Relaxed structures from a DFT study of the reaction H2S(g) → SH* + H* (dissociative adsorption) at the two atoms of one dimer (bare Si and bare Si) on clean Si(001)-2×1

They can include metastable forms and reference structures, such as a clean host or a free molecule. Learned potentials proposed many of the starting structures, and made any amorphous part.

A slab (H34SSi112), relaxed in r2SCAN+rVV10 with the first 64 atoms held:
147
Lattice="15.3748 0 0 0 15.3748 0 0 0 25" pbc="T T F"
H 1.922 0.789 6
H 5.766 0.789 6
H 9.609 0.789 6
H 13.453 0.789 6
H 1.922 3.055 6
H 5.766 3.055 6
H 9.609 3.055 6
H 13.453 3.055 6
H 1.922 4.633 6
H 5.766 4.633 6
H 9.609 4.633 6
H 13.453 4.633 6
H 1.922 6.899 6
H 5.766 6.899 6
H 9.609 6.899 6
H 13.453 6.899 6
H 1.922 8.476 6
H 5.766 8.476 6
H 9.609 8.476 6
H 13.453 8.476 6
H 1.922 10.742 6
H 5.766 10.742 6
H 9.609 10.742 6
H 13.453 10.742 6
H 1.922 12.32 6
H 5.766 12.32 6
H 9.609 12.32 6
H 13.453 12.32 6
H 1.922 14.586 6
H 5.766 14.586 6
H 9.609 14.586 6
H 13.453 14.586 6
Si 1.922 1.922 6.968
Si 5.766 1.922 6.968
Si 9.609 1.922 6.968
Si 13.453 1.922 6.968
Si 1.922 5.766 6.968
Si 5.766 5.766 6.968
Si 9.609 5.766 6.968
Si 13.453 5.766 6.968
Si 1.922 9.609 6.968
Si 5.766 9.609 6.968
Si 9.609 9.609 6.968
Si 13.453 9.609 6.968
Si 1.922 13.453 6.968
Si 5.766 13.453 6.968
Si 9.609 13.453 6.968
Si 13.453 13.453 6.968
Si 0 1.922 8.327
Si 3.844 1.922 8.327
Si 7.687 1.922 8.327
Si 11.531 1.922 8.327
Si 0 5.766 8.327
Si 3.844 5.766 8.327
Si 7.687 5.766 8.327
Si 11.531 5.766 8.327
Si 0 9.609 8.327
Si 3.844 9.609 8.327
Si 7.687 9.609 8.327
Si 11.531 9.609 8.327
Si 0 13.453 8.327
Si 3.844 13.453 8.327
Si 7.687 13.453 8.327
Si 11.531 13.453 8.327
Si 3.861 0 9.687
Si 7.629 0.001 9.685
Si 11.545 0 9.689
Si 15.307 0.001 9.685
Si 3.909 3.842 9.677
Si 7.675 3.843 9.684
Si 11.598 3.842 9.679
Si 15.356 3.843 9.685
Si 3.86 7.689 9.683
Si 7.629 7.688 9.681
Si 11.556 7.691 9.68
Si 15.31 7.687 9.683
Si 3.908 11.531 9.682
Si 7.67 11.53 9.686
Si 11.588 11.529 9.686
Si 15.355 11.531 9.686
Si 1.888 0.001 10.942
Si 1.954 3.843 10.933
Si 9.647 3.836 10.936
Si 1.89 7.688 10.94
Si 9.591 7.692 10.931
Si 1.952 11.532 10.939
Si 9.581 0.006 10.954
Si 9.633 11.527 10.952
Si 5.74 -0.002 11.141
Si 13.421 0.006 11.149
Si 5.793 3.839 11.132
Si 13.481 3.842 11.143
Si 5.738 7.692 11.132
Si 13.426 7.684 11.145
Si 5.794 11.531 11.143
Si 13.476 11.531 11.144
Si 9.631 5.771 12.234
Si 1.92 1.926 12.266
Si 9.605 1.926 12.281
Si 1.924 5.762 12.262
Si 1.918 9.61 12.267
Si 9.598 9.6 12.278
Si 1.918 13.453 12.268
Si 9.604 13.452 12.273
Si 5.773 1.921 12.548
Si 5.769 5.767 12.525
Si 13.438 1.929 12.563
Si 13.446 5.76 12.554
Si 5.763 9.608 12.552
Si 13.446 9.607 12.553
Si 5.766 13.452 12.552
Si 13.444 13.454 12.552
Si 7.827 5.849 13.708
Si 0.105 1.823 13.805
Si 7.806 1.835 13.793
Si 3.743 2.027 13.792
Si 11.41 2.054 13.829
Si 11.417 5.636 13.807
Si 3.748 5.663 13.787
Si 0.11 5.864 13.802
Si 0.102 9.501 13.803
Si 7.781 9.489 13.821
Si 3.734 9.72 13.801
Si 11.417 9.706 13.81
Si 3.735 13.346 13.802
Si 11.416 13.355 13.807
Si 0.1 13.559 13.802
Si 7.79 13.558 13.81
Si 2.849 0.002 14.533
Si 10.535 0.017 14.534
Si 2.853 7.688 14.527
Si 10.542 7.665 14.526
Si 0.985 11.531 14.539
Si 8.672 11.524 14.546
Si 1.001 3.843 14.559
Si 8.536 3.861 14.75
Si 8.312 0.012 15.246
Si 8.304 7.63 15.223
Si 0.626 0.002 15.256
Si 3.249 3.847 15.257
Si 10.888 3.857 15.322
Si 0.632 7.683 15.255
Si 3.21 11.533 15.262
Si 10.896 11.53 15.254
H 6.208 4.13 16.464
H 7.628 5.456 16.84
S 7.506 4.088 16.87

A slab (H34SSi112), relaxed in r2SCAN+rVV10 with the first 64 atoms held:
147
Lattice="15.3748 0 0 0 15.3748 0 0 0 25" pbc="T T F"
H 1.922 0.789 6
H 5.766 0.789 6
H 9.609 0.789 6
H 13.453 0.789 6
H 1.922 3.055 6
H 5.766 3.055 6
H 9.609 3.055 6
H 13.453 3.055 6
H 1.922 4.633 6
H 5.766 4.633 6
H 9.609 4.633 6
H 13.453 4.633 6
H 1.922 6.899 6
H 5.766 6.899 6
H 9.609 6.899 6
H 13.453 6.899 6
H 1.922 8.476 6
H 5.766 8.476 6
H 9.609 8.476 6
H 13.453 8.476 6
H 1.922 10.742 6
H 5.766 10.742 6
H 9.609 10.742 6
H 13.453 10.742 6
H 1.922 12.32 6
H 5.766 12.32 6
H 9.609 12.32 6
H 13.453 12.32 6
H 1.922 14.586 6
H 5.766 14.586 6
H 9.609 14.586 6
H 13.453 14.586 6
Si 1.922 1.922 6.968
Si 5.766 1.922 6.968
Si 9.609 1.922 6.968
Si 13.453 1.922 6.968
Si 1.922 5.766 6.968
Si 5.766 5.766 6.968
Si 9.609 5.766 6.968
Si 13.453 5.766 6.968
Si 1.922 9.609 6.968
Si 5.766 9.609 6.968
Si 9.609 9.609 6.968
Si 13.453 9.609 6.968
Si 1.922 13.453 6.968
Si 5.766 13.453 6.968
Si 9.609 13.453 6.968
Si 13.453 13.453 6.968
Si 0 1.922 8.327
Si 3.844 1.922 8.327
Si 7.687 1.922 8.327
Si 11.531 1.922 8.327
Si 0 5.766 8.327
Si 3.844 5.766 8.327
Si 7.687 5.766 8.327
Si 11.531 5.766 8.327
Si 0 9.609 8.327
Si 3.844 9.609 8.327
Si 7.687 9.609 8.327
Si 11.531 9.609 8.327
Si 0 13.453 8.327
Si 3.844 13.453 8.327
Si 7.687 13.453 8.327
Si 11.531 13.453 8.327
Si 3.862 0.001 9.688
Si 7.628 0.001 9.687
Si 11.541 0.001 9.691
Si 15.307 0 9.683
Si 3.908 3.841 9.678
Si 7.674 3.843 9.684
Si 11.599 3.841 9.678
Si 15.359 3.843 9.684
Si 3.859 7.689 9.681
Si 7.628 7.687 9.68
Si 11.558 7.693 9.677
Si 15.312 7.688 9.681
Si 3.908 11.531 9.683
Si 7.67 11.529 9.687
Si 11.586 11.528 9.689
Si 15.354 11.531 9.687
Si 1.888 0.002 10.94
Si 1.955 3.843 10.937
Si 9.647 3.832 10.934
Si 1.891 7.687 10.938
Si 9.593 7.693 10.926
Si 1.951 11.533 10.939
Si 9.577 0.01 10.961
Si 9.631 11.524 10.958
Si 5.741 0.005 11.147
Si 13.421 0.001 11.145
Si 5.791 3.836 11.134
Si 13.483 3.841 11.139
Si 5.736 7.69 11.131
Si 13.428 7.688 11.14
Si 5.794 11.532 11.144
Si 13.476 11.531 11.145
Si 9.638 5.77 12.222
Si 1.919 1.924 12.267
Si 9.594 1.93 12.293
Si 1.925 5.765 12.264
Si 1.917 9.61 12.263
Si 9.593 9.592 12.285
Si 1.919 13.454 12.267
Si 9.602 13.451 12.276
Si 5.763 5.765 12.522
Si 13.455 5.765 12.542
Si 5.76 9.605 12.549
Si 5.773 1.926 12.562
Si 13.442 1.924 12.554
Si 13.448 9.608 12.554
Si 5.765 13.455 12.552
Si 13.445 13.452 12.554
Si 7.831 5.841 13.685
Si 0.101 1.818 13.8
Si 7.802 1.856 13.823
Si 3.737 2.03 13.801
Si 11.418 2.048 13.818
Si 11.43 5.636 13.791
Si 3.745 5.658 13.795
Si 0.108 5.869 13.797
Si 0.105 9.504 13.803
Si 7.772 9.484 13.828
Si 3.733 9.717 13.797
Si 11.418 9.703 13.814
Si 3.736 13.35 13.801
Si 11.415 13.352 13.808
Si 0.102 13.557 13.803
Si 7.787 13.562 13.814
Si 2.848 0.003 14.537
Si 10.54 0.016 14.536
Si 0.992 3.843 14.539
Si 2.854 7.686 14.529
Si 10.555 7.658 14.521
Si 0.997 11.532 14.535
Si 8.655 11.524 14.551
Si 8.556 3.879 14.779
Si 8.319 0.014 15.249
Si 8.311 7.609 15.208
Si 10.88 11.528 15.25
Si 0.622 0.002 15.256
Si 3.221 3.846 15.261
Si 10.916 3.856 15.303
Si 0.631 7.684 15.255
Si 3.222 11.532 15.259
H 7.748 5.733 16.651
S 7.548 4.35 16.851
H 8.652 4.229 17.619
